Relaxed structures from a DFT study of interstitial H at the basal ⟨a⟩ edge dislocation in Co (P63/mmc)

They can include metastable forms and reference structures, such as a clean host or a free molecule. Learned potentials proposed many of the starting structures, and made any amorphous part.

The defect in the dipole's cell (Co744H, net moment 1234.5 μB), relaxed in RPBE with the first 496 atoms held:
745
Lattice="39.1538 0 0 0.0682 24.4975 2.1788 0 0 8.7151" pbc="T T T"
Co 9.427 5.296 0.511
Co 12.111 5.293 0.528
Co 4.012 5.225 0.642
Co 6.728 5.303 0.561
Co 14.832 5.261 0.603
Co 38.115 0.956 0.746
Co 1.569 1.085 0.725
Co 17.309 1.12 0.718
Co 4.181 1.202 0.7
Co 14.694 1.227 0.691
Co 6.795 1.272 0.68
Co 9.428 1.291 0.673
Co 12.07 1.279 0.676
Co 32.853 4.818 0.712
Co 35.397 4.888 0.71
Co 20.113 5.01 0.694
Co 37.952 4.985 0.704
Co 1.378 5.101 0.686
Co 17.511 5.135 0.667
Co 35.516 0.841 0.763
Co 5.88 9.446 0.857
Co 10.704 9.447 0.927
Co 8.297 9.457 0.914
Co 13.114 9.45 0.887
Co 8.098 3.301 1.234
Co 10.758 3.294 1.22
Co 2.815 3.167 1.345
Co 16.056 3.208 1.316
Co 5.452 3.277 1.287
Co 13.414 3.287 1.257
Co 34.178 2.823 1.438
Co 36.756 2.914 1.421
Co 0.197 3.033 1.391
Co 18.688 3.068 1.37
Co 26.546 6.84 1.409
Co 29.05 6.818 1.407
Co 31.555 6.834 1.409
Co 24.046 6.899 1.417
Co 34.058 6.886 1.416
Co 21.556 6.989 1.432
Co 36.555 6.968 1.428
Co 39.034 7.077 1.449
Co 31.516 10.929 1.363
Co 33.972 10.98 1.388
Co 21.711 11.099 1.433
Co 36.426 11.074 1.426
Co 36.335 15.195 1.408
Co 19.091 7.109 1.463
Co 2.326 7.209 1.496
Co 16.668 7.256 1.538
Co 19.27 11.233 1.478
Co 38.873 11.199 1.466
Co 2.159 11.333 1.507
Co 16.831 11.371 1.524
Co 38.774 15.333 1.453
Co 2.073 15.455 1.482
Co 4.541 15.55 1.504
Co 16.923 15.485 1.489
Co 7.018 15.61 1.521
Co 9.498 15.634 1.53
Co 11.977 15.621 1.527
Co 14.454 15.571 1.511
Co 4.726 7.351 1.606
Co 4.603 11.448 1.552
Co 7.053 11.51 1.598
Co 9.497 11.519 1.625
Co 11.937 11.513 1.614
Co 14.385 11.471 1.573
Co 7.105 7.394 1.748
Co 14.284 7.38 1.679
Co 9.499 7.357 1.81
Co 11.901 7.366 1.789
Co 8.084 5.301 2.708
Co 10.768 5.293 2.689
Co 13.466 5.29 2.739
Co 2.685 5.163 2.847
Co 16.184 5.202 2.819
Co 5.364 5.279 2.782
Co 24.104 8.946 2.848
Co 26.58 8.887 2.831
Co 29.059 8.865 2.824
Co 31.539 8.88 2.83
Co 34.017 8.931 2.846
Co 33.962 13.03 2.791
Co 36.408 13.135 2.837
Co 36.248 17.255 2.838
Co 36.815 0.895 2.934
Co 0.264 1.021 2.915
Co 2.875 1.147 2.892
Co 5.487 1.244 2.867
Co 16.001 1.18 2.883
Co 8.109 1.286 2.854
Co 10.75 1.288 2.852
Co 13.384 1.26 2.861
Co 31.582 4.795 2.891
Co 34.124 4.849 2.89
Co 36.673 4.933 2.886
Co 0.084 5.042 2.875
Co 21.398 4.954 2.88
Co 18.818 5.07 2.862
Co 21.639 9.041 2.872
Co 36.488 9.019 2.867
Co 38.945 9.135 2.894
Co 19.189 9.169 2.905
Co 2.234 9.27 2.934
Co 38.848 13.268 2.879
Co 2.138 13.397 2.919
Co 16.854 13.429 2.932
Co 38.682 17.392 2.898
Co 2 17.507 2.923
Co 4.494 17.596 2.936
Co 14.507 17.618 2.94
Co 6.996 17.656 2.944
Co 9.501 17.681 2.947
Co 12.005 17.668 2.946
Co 1.774 21.559 2.94
Co 4.356 21.657 2.92
Co 6.929 21.723 2.91
Co 12.077 21.736 2.91
Co 14.652 21.68 2.919
Co 9.502 21.751 2.907
Co 16.754 9.315 2.956
Co 4.665 9.403 2.997
Co 14.325 9.43 3.032
Co 4.591 13.5 2.958
Co 14.402 13.522 2.971
Co 7.047 13.562 2.987
Co 9.499 13.581 2.998
Co 11.949 13.57 2.994
Co 38.328 21.434 2.974
Co 9.501 9.449 3.107
Co 7.091 9.462 3.068
Co 11.908 9.45 3.091
Co 6.774 3.299 3.437
Co 9.428 3.297 3.399
Co 12.088 3.293 3.412
Co 1.503 3.099 3.549
Co 17.375 3.14 3.523
Co 4.133 3.23 3.496
Co 14.736 3.26 3.465
Co 30.29 10.92 3.536
Co 35.466 2.864 3.609
Co 38.051 2.971 3.586
Co 27.798 6.824 3.586
Co 30.302 6.821 3.586
Co 22.799 6.94 3.602
Co 25.295 6.865 3.591
Co 32.807 6.855 3.591
Co 35.308 6.923 3.6
Co 20.319 7.046 3.622
Co 37.798 7.02 3.615
Co 1.109 7.141 3.646
Co 32.744 10.949 3.552
Co 35.2 11.022 3.585
Co 37.65 11.134 3.625
Co 20.49 11.164 3.634
Co 35.12 15.127 3.555
Co 37.553 15.265 3.612
Co 0.845 15.397 3.647
Co 3.142 19.59 3.646
Co 15.861 19.616 3.647
Co 5.689 19.667 3.643
Co 8.231 19.712 3.642
Co 10.772 19.718 3.642
Co 13.314 19.685 3.644
Co 36.955 23.383 3.635
Co 0.411 23.512 3.613
Co 3.012 23.633 3.595
Co 5.606 23.722 3.579
Co 13.402 23.739 3.573
Co 15.998 23.662 3.589
Co 8.2 23.768 3.565
Co 10.802 23.773 3.561
Co 17.873 7.18 3.671
Co 3.531 7.281 3.721
Co 0.939 11.266 3.665
Co 18.051 11.304 3.68
Co 3.38 11.396 3.708
Co 15.61 11.429 3.727
Co 3.305 15.506 3.672
Co 15.69 15.533 3.68
Co 5.779 15.585 3.692
Co 8.258 15.627 3.706
Co 10.738 15.632 3.709
Co 13.216 15.601 3.699
Co 37.147 19.369 3.677
Co 0.583 19.487 3.654
Co 15.473 7.331 3.782
Co 5.828 11.487 3.755
Co 8.277 11.519 3.794
Co 10.717 11.517 3.803
Co 13.16 11.499 3.775
Co 5.916 7.396 3.861
Co 13.095 7.382 3.925
Co 8.299 7.373 3.97
Co 10.701 7.354 3.988
Co 6.728 5.302 4.919
Co 9.427 5.296 4.868
Co 12.111 5.294 4.886
Co 14.694 1.227 5.049
Co 6.795 1.272 5.037
Co 9.428 1.291 5.031
Co 12.07 1.279 5.034
Co 1.378 5.101 5.043
Co 17.511 5.135 5.024
Co 4.011 5.226 4.999
Co 14.831 5.261 4.96
Co 25.342 8.911 5.017
Co 27.82 8.871 5.004
Co 30.299 8.868 5.004
Co 32.779 8.901 5.016
Co 22.87 8.989 5.038
Co 35.254 8.971 5.035
Co 35.186 13.076 4.993
Co 37.628 13.2 5.037
Co 35.516 0.841 5.121
Co 38.115 0.956 5.104
Co 1.569 1.085 5.083
Co 17.309 1.12 5.075
Co 4.181 1.202 5.058
Co 32.853 4.818 5.07
Co 35.397 4.888 5.068
Co 20.113 5.01 5.052
Co 37.952 4.985 5.061
Co 20.412 9.102 5.065
Co 37.719 9.074 5.058
Co 1.014 9.201 5.09
Co 17.97 9.241 5.106
Co 3.45 9.34 5.14
Co 0.915 13.334 5.078
Co 18.077 13.368 5.088
Co 3.363 13.453 5.117
Co 15.628 13.481 5.131
Co 37.459 17.326 5.054
Co 0.76 17.452 5.092
Co 3.245 17.555 5.109
Co 5.744 17.63 5.119
Co 13.257 17.647 5.123
Co 15.755 17.58 5.113
Co 8.248 17.673 5.125
Co 10.753 17.679 5.126
Co 0.477 21.499 5.134
Co 3.067 21.612 5.108
Co 15.941 21.639 5.106
Co 5.642 21.695 5.093
Co 8.215 21.742 5.087
Co 10.789 21.749 5.087
Co 13.364 21.713 5.092
Co 5.88 9.446 5.214
Co 15.539 9.382 5.171
Co 13.114 9.45 5.245
Co 5.819 13.536 5.153
Co 8.274 13.576 5.174
Co 10.724 13.579 5.176
Co 13.175 13.552 5.164
Co 37.018 21.367 5.176
Co 10.704 9.447 5.285
Co 8.297 9.457 5.272
Co 5.452 3.278 5.645
Co 8.099 3.301 5.591
Co 10.759 3.294 5.577
Co 13.414 3.287 5.615
Co 0.197 3.033 5.748
Co 18.688 3.068 5.727
Co 2.815 3.167 5.703
Co 16.056 3.208 5.674
Co 31.516 10.929 5.72
Co 33.972 10.98 5.746
Co 6.902 23.75 5.75
Co 9.5 23.775 5.739
Co 12.103 23.761 5.744
Co 34.178 2.823 5.795
Co 36.756 2.914 5.778
Co 26.546 6.84 5.767
Co 29.05 6.818 5.765
Co 31.555 6.834 5.767
Co 24.046 6.899 5.774
Co 34.058 6.886 5.774
Co 21.556 6.989 5.789
Co 36.555 6.968 5.786
Co 19.091 7.109 5.82
Co 39.034 7.077 5.806
Co 21.711 11.099 5.791
Co 36.426 11.074 5.784
Co 19.27 11.233 5.835
Co 38.873 11.199 5.823
Co 36.335 15.195 5.766
Co 38.774 15.333 5.81
Co 2.073 15.455 5.839
Co 16.923 15.485 5.847
Co 38.447 19.429 5.842
Co 1.865 19.542 5.828
Co 4.416 19.633 5.823
Co 6.96 19.694 5.821
Co 9.501 19.72 5.82
Co 12.043 19.706 5.822
Co 14.587 19.655 5.824
Co 38.261 23.447 5.803
Co 1.712 23.575 5.783
Co 4.309 23.683 5.766
Co 14.7 23.706 5.76
Co 2.326 7.209 5.854
Co 16.668 7.256 5.895
Co 2.159 11.333 5.865
Co 4.603 11.448 5.91
Co 16.831 11.371 5.882
Co 14.385 11.471 5.93
Co 4.541 15.55 5.861
Co 7.018 15.61 5.879
Co 9.498 15.634 5.888
Co 11.977 15.621 5.884
Co 14.454 15.571 5.869
Co 4.726 7.352 5.964
Co 14.284 7.38 6.036
Co 7.053 11.51 5.956
Co 9.497 11.519 5.982
Co 11.937 11.513 5.972
Co 7.105 7.393 6.106
Co 11.901 7.366 6.147
Co 9.498 7.357 6.167
Co 10.768 5.293 7.047
Co 5.364 5.28 7.14
Co 8.084 5.301 7.065
Co 13.467 5.29 7.097
Co 33.962 13.03 7.148
Co 2.875 1.147 7.249
Co 5.487 1.244 7.225
Co 16.001 1.18 7.24
Co 8.109 1.286 7.211
Co 10.75 1.288 7.21
Co 13.385 1.26 7.218
Co 31.582 4.795 7.249
Co 34.124 4.849 7.248
Co 36.673 4.933 7.244
Co 0.084 5.042 7.233
Co 21.398 4.954 7.237
Co 18.818 5.07 7.22
Co 2.685 5.163 7.205
Co 16.184 5.202 7.176
Co 24.104 8.946 7.205
Co 26.58 8.887 7.188
Co 29.059 8.865 7.181
Co 31.539 8.88 7.188
Co 34.017 8.931 7.204
Co 21.639 9.041 7.229
Co 36.488 9.019 7.225
Co 36.408 13.135 7.194
Co 38.848 13.268 7.237
Co 36.248 17.255 7.195
Co 36.815 0.895 7.292
Co 0.264 1.021 7.273
Co 38.945 9.135 7.252
Co 19.189 9.169 7.262
Co 2.234 9.27 7.291
Co 16.754 9.314 7.314
Co 2.138 13.397 7.276
Co 16.854 13.429 7.289
Co 4.591 13.5 7.315
Co 14.402 13.522 7.328
Co 7.047 13.562 7.345
Co 38.682 17.392 7.256
Co 2 17.507 7.28
Co 4.494 17.596 7.293
Co 14.507 17.618 7.297
Co 6.996 17.656 7.302
Co 9.501 17.681 7.305
Co 12.005 17.668 7.304
Co 38.328 21.434 7.332
Co 1.774 21.558 7.298
Co 4.356 21.658 7.278
Co 6.929 21.723 7.268
Co 12.077 21.736 7.267
Co 14.652 21.68 7.276
Co 9.502 21.751 7.265
Co 4.665 9.403 7.354
Co 14.325 9.43 7.389
Co 7.091 9.461 7.426
Co 11.908 9.45 7.449
Co 9.499 13.581 7.356
Co 11.949 13.57 7.351
Co 9.501 9.449 7.464
Co 6.773 3.299 7.794
Co 9.428 3.296 7.756
Co 12.088 3.293 7.769
Co 14.736 3.26 7.823
Co 38.051 2.971 7.944
Co 1.503 3.099 7.906
Co 17.375 3.14 7.881
Co 4.133 3.23 7.853
Co 27.798 6.824 7.944
Co 30.302 6.821 7.944
Co 25.295 6.865 7.948
Co 32.807 6.855 7.948
Co 30.29 10.92 7.894
Co 32.744 10.949 7.909
Co 35.2 11.022 7.943
Co 35.12 15.127 7.912
Co 5.605 23.722 7.937
Co 13.402 23.739 7.93
Co 15.998 23.662 7.947
Co 8.2 23.768 7.922
Co 10.802 23.773 7.919
Co 35.466 2.864 7.967
Co 22.799 6.94 7.959
Co 35.308 6.923 7.958
Co 20.319 7.046 7.98
Co 37.798 7.02 7.973
Co 1.109 7.141 8.003
Co 17.873 7.18 8.028
Co 37.65 11.134 7.982
Co 20.49 11.164 7.992
Co 0.939 11.266 8.022
Co 18.051 11.304 8.037
Co 37.553 15.265 7.969
Co 0.845 15.397 8.005
Co 3.305 15.506 8.03
Co 15.69 15.532 8.037
Co 5.779 15.585 8.049
Co 37.147 19.368 8.035
Co 0.583 19.487 8.012
Co 3.142 19.59 8.003
Co 15.861 19.616 8.005
Co 5.689 19.667 8
Co 8.231 19.712 7.999
Co 10.772 19.718 8
Co 13.314 19.685 8.001
Co 36.955 23.383 7.993
Co 0.411 23.512 7.971
Co 3.012 23.633 7.953
Co 3.531 7.281 8.078
Co 15.473 7.33 8.139
Co 3.38 11.396 8.066
Co 15.61 11.429 8.085
Co 5.828 11.487 8.112
Co 13.16 11.5 8.132
Co 8.258 15.627 8.063
Co 10.738 15.632 8.067
Co 13.216 15.601 8.056
Co 5.916 7.397 8.218
Co 8.276 11.519 8.152
Co 10.717 11.517 8.16
Co 8.298 7.372 8.327
Co 10.701 7.354 8.346
Co 13.095 7.382 8.282
Co 35.186 13.076 9.35
Co 25.342 8.911 9.374
Co 27.82 8.871 9.362
Co 30.299 8.868 9.361
Co 32.779 8.901 9.373
Co 22.87 8.989 9.395
Co 35.254 8.971 9.392
Co 20.412 9.102 9.423
Co 37.719 9.074 9.416
Co 1.014 9.201 9.448
Co 37.628 13.2 9.395
Co 0.915 13.334 9.435
Co 18.077 13.368 9.446
Co 37.459 17.326 9.411
Co 0.76 17.452 9.449
Co 5.642 21.695 9.45
Co 8.215 21.742 9.444
Co 10.789 21.749 9.444
Co 13.364 21.713 9.449
Co 17.97 9.241 9.464
Co 3.45 9.34 9.498
Co 15.539 9.382 9.529
Co 3.363 13.453 9.475
Co 5.819 13.536 9.511
Co 15.628 13.481 9.489
Co 8.274 13.576 9.531
Co 10.724 13.579 9.534
Co 13.175 13.551 9.521
Co 3.245 17.555 9.466
Co 5.744 17.63 9.477
Co 13.257 17.647 9.48
Co 15.755 17.58 9.471
Co 8.248 17.673 9.482
Co 10.753 17.679 9.484
Co 37.018 21.367 9.533
Co 0.477 21.499 9.492
Co 3.066 21.612 9.465
Co 15.941 21.639 9.463
Co 1.712 23.575 10.14
Co 4.309 23.683 10.124
Co 6.902 23.75 10.108
Co 14.7 23.706 10.117
Co 9.5 23.776 10.097
Co 12.103 23.761 10.102
Co 38.447 19.429 10.2
Co 1.865 19.542 10.185
Co 4.416 19.632 10.18
Co 6.96 19.694 10.178
Co 9.501 19.72 10.178
Co 12.043 19.706 10.179
Co 14.587 19.655 10.181
Co 38.261 23.447 10.16
Co 19.923 0.989 0.741
Co 25.226 4.828 0.709
Co 27.77 4.785 0.712
Co 30.311 4.782 0.713
Co 22.678 4.906 0.705
Co 27.724 0.733 0.791
Co 30.326 0.727 0.792
Co 25.124 0.778 0.776
Co 32.923 0.762 0.779
Co 22.528 0.865 0.76
Co 24.248 15.091 1.347
Co 29.031 2.748 1.447
Co 23.88 2.84 1.431
Co 26.456 2.773 1.443
Co 31.605 2.765 1.446
Co 21.294 2.94 1.408
Co 26.615 10.935 1.365
Co 29.066 10.917 1.356
Co 24.161 10.995 1.393
Co 21.819 15.226 1.416
Co 19.379 15.365 1.459
H 26.39 20.197 2.357
Co 29.085 17.141 2.545
Co 26.69 17.094 2.593
Co 31.48 17.117 2.581
Co 29.071 12.977 2.729
Co 31.513 12.982 2.747
Co 24.313 17.14 2.728
Co 33.858 17.12 2.709
Co 24.178 13.045 2.795
Co 26.63 12.986 2.751
Co 21.737 13.163 2.842
Co 21.915 17.286 2.847
Co 23.827 0.815 2.946
Co 34.219 0.796 2.95
Co 21.226 0.924 2.929
Co 18.616 1.056 2.909
Co 26.498 4.803 2.89
Co 29.041 4.779 2.891
Co 23.953 4.863 2.886
Co 19.299 13.301 2.888
Co 19.477 17.422 2.903
Co 17.001 17.534 2.927
Co 17.232 21.588 2.937
Co 26.423 0.749 2.965
Co 29.025 0.724 2.972
Co 31.626 0.739 2.965
Co 22.451 21.328 3.015
Co 35.703 21.3 3.023
Co 19.828 21.467 2.967
Co 25.072 21.235 3.084
Co 27.767 21.217 3.129
Co 30.413 21.2 3.124
Co 33.064 21.208 3.081
Co 27.875 15.043 3.437
Co 30.28 15.044 3.433
Co 27.841 10.922 3.538
Co 25.46 15.046 3.487
Co 32.692 15.042 3.481
Co 25.168 2.802 3.616
Co 27.744 2.756 3.624
Co 30.319 2.752 3.626
Co 32.891 2.789 3.621
Co 22.589 2.885 3.6
Co 19.994 3.002 3.57
Co 22.935 11.042 3.591
Co 25.388 10.96 3.555
Co 23.033 15.152 3.564
Co 20.601 15.297 3.618
Co 21.209 23.414 3.628
Co 18.599 23.546 3.607
Co 18.153 15.428 3.654
Co 34.491 19.244 3.732
Co 23.644 19.263 3.727
Co 21.001 19.399 3.674
Co 18.417 19.517 3.655
Co 26.445 23.233 3.678
Co 29.086 23.206 3.681
Co 31.725 23.219 3.676
Co 23.825 23.293 3.655
Co 34.342 23.275 3.66
Co 29.084 19.198 3.849
Co 31.77 19.197 3.81
Co 26.388 19.162 3.851
Co 27.882 17.132 4.736
Co 30.284 17.134 4.731
Co 25.493 17.088 4.833
Co 32.67 17.101 4.815
Co 27.851 12.977 4.915
Co 30.291 12.978 4.913
Co 32.737 12.999 4.946
Co 25.404 13.007 4.951
Co 22.956 13.097 4.998
Co 20.518 13.231 5.044
Co 23.115 17.208 4.976
Co 35.049 17.182 4.961
Co 27.723 0.73 5.148
Co 30.326 0.726 5.149
Co 25.124 0.776 5.134
Co 32.923 0.762 5.137
Co 22.527 0.865 5.116
Co 19.922 0.989 5.098
Co 25.227 4.828 5.067
Co 27.77 4.786 5.07
Co 30.311 4.782 5.07
Co 22.678 4.905 5.063
Co 20.7 17.356 5.06
Co 18.242 17.481 5.096
Co 18.527 21.531 5.129
Co 34.384 21.243 5.231
Co 23.767 21.263 5.226
Co 21.136 21.398 5.168
Co 26.418 21.206 5.291
Co 29.085 21.203 5.309
Co 31.742 21.198 5.286
Co 26.67 15.037 5.636
Co 29.077 15.048 5.606
Co 31.484 15.038 5.631
Co 26.615 10.935 5.722
Co 29.066 10.916 5.714
Co 24.245 15.085 5.706
Co 33.905 15.072 5.696
Co 29.031 2.748 5.804
Co 23.88 2.839 5.788
Co 26.456 2.773 5.799
Co 31.605 2.766 5.803
Co 21.295 2.94 5.765
Co 24.161 10.995 5.75
Co 21.817 15.223 5.774
Co 19.378 15.365 5.817
Co 19.704 19.459 5.841
Co 17.137 19.569 5.829
Co 33.036 23.24 5.849
Co 25.133 23.253 5.844
Co 35.649 23.324 5.826
Co 22.517 23.351 5.818
Co 19.903 23.48 5.795
Co 17.297 23.609 5.776
Co 25.008 19.213 5.943
Co 22.311 19.333 5.87
Co 35.832 19.305 5.877
Co 27.763 23.213 5.857
Co 30.408 23.21 5.858
Co 27.738 19.202 6.012
Co 30.423 19.201 6.014
Co 33.129 19.204 5.953
Co 26.688 17.116 6.943
Co 29.083 17.144 6.9
Co 31.48 17.116 6.939
Co 26.629 12.985 7.109
Co 29.071 12.978 7.087
Co 31.512 12.982 7.104
Co 24.308 17.137 7.084
Co 33.858 17.12 7.067
Co 26.499 4.802 7.247
Co 29.04 4.779 7.249
Co 23.953 4.863 7.244
Co 24.179 13.046 7.154
Co 21.737 13.162 7.2
Co 19.299 13.301 7.245
Co 21.914 17.285 7.206
Co 26.423 0.748 7.32
Co 29.026 0.724 7.329
Co 31.626 0.739 7.322
Co 23.825 0.815 7.303
Co 34.22 0.796 7.307
Co 21.226 0.925 7.286
Co 18.616 1.056 7.266
Co 19.476 17.422 7.261
Co 17.001 17.534 7.284
Co 19.828 21.467 7.325
Co 17.232 21.588 7.294
Co 25.09 21.22 7.425
Co 33.064 21.208 7.439
Co 22.448 21.329 7.372
Co 35.703 21.299 7.381
Co 27.754 21.201 7.474
Co 30.415 21.199 7.483
Co 27.874 15.043 7.792
Co 30.28 15.045 7.791
Co 32.692 15.042 7.839
Co 25.46 15.051 7.845
Co 19.994 3.002 7.927
Co 27.841 10.921 7.895
Co 22.935 11.042 7.949
Co 25.388 10.959 7.913
Co 23.032 15.152 7.923
Co 25.169 2.801 7.974
Co 27.743 2.755 7.982
Co 30.318 2.752 7.983
Co 32.892 2.789 7.979
Co 22.589 2.886 7.958
Co 20.6 15.296 7.976
Co 18.153 15.428 8.012
Co 21.002 19.398 8.032
Co 18.417 19.517 8.012
Co 26.445 23.225 8.03
Co 29.085 23.208 8.035
Co 31.724 23.219 8.034
Co 23.825 23.297 8.009
Co 34.343 23.275 8.017
Co 21.209 23.414 7.985
Co 18.599 23.546 7.964
Co 34.492 19.244 8.089
Co 23.646 19.27 8.074
Co 26.375 19.196 8.151
Co 29.081 19.203 8.199
Co 31.768 19.195 8.169
Co 27.884 17.129 9.088
Co 30.283 17.136 9.089
Co 25.503 17.106 9.186
Co 32.67 17.1 9.173
Co 25.404 13.009 9.309
Co 27.852 12.977 9.272
Co 30.291 12.978 9.27
Co 32.737 12.999 9.303
Co 23.121 17.214 9.334
Co 35.049 17.182 9.318
Co 22.957 13.099 9.356
Co 20.518 13.232 9.402
Co 20.703 17.356 9.418
Co 18.242 17.482 9.453
Co 21.135 21.399 9.526
Co 18.527 21.531 9.487
Co 26.419 21.229 9.592
Co 31.741 21.197 9.644
Co 34.384 21.243 9.588
Co 23.762 21.275 9.573
Co 29.088 21.208 9.661
Co 26.67 15.036 9.992
Co 29.077 15.048 9.964
Co 31.484 15.039 9.989
Co 33.905 15.071 10.053
Co 17.297 23.609 10.134
Co 22.313 19.336 10.229
Co 35.831 19.305 10.235
Co 19.704 19.46 10.198
Co 17.137 19.569 10.186
Co 27.767 23.217 10.215
Co 30.409 23.21 10.217
Co 33.036 23.24 10.206
Co 25.129 23.257 10.202
Co 35.648 23.324 10.184
Co 22.515 23.353 10.178
Co 19.902 23.481 10.153
Co 24.959 19.212 10.273
Co 33.13 19.204 10.309
Co 27.77 19.185 10.36
Co 30.414 19.2 10.373
